Relaxed crystal structures

ZrTi2N3 (Immm), relaxed in r2SCAN:
{"group": "Immm", "cell": {"a": 3.083, "b": 4.38, "c": 9.256}, "sites": [["Zr", "2a", 0, 0, 0], ["Ti", "4i", 0, 0, 0.3297], ["N", "2d", 0.5, 0, 0.5], ["N", "4j", 0.5, 0, 0.175]]}

ZrTiMo (I4mm), relaxed in r2SCAN:
{"group": "I4mm", "cell": {"a": 3.308, "c": 10.129}, "sites": [["Zr", "2a", 0, 0, 0], ["Ti", "2a", 0, 0, 0.2982], ["Mo", "2a", 0, 0, 0.6671]]}

Zr2TiN (R-3m), relaxed in r2SCAN:
{"group": "R-3m", "cell": {"a": 3.21, "c": 22.896}, "sites": [["Zr", "6c", 0, 0, 0.2755], ["Ti", "3b", 0, 0, 0.5], ["N", "3a", 0, 0, 0]]}
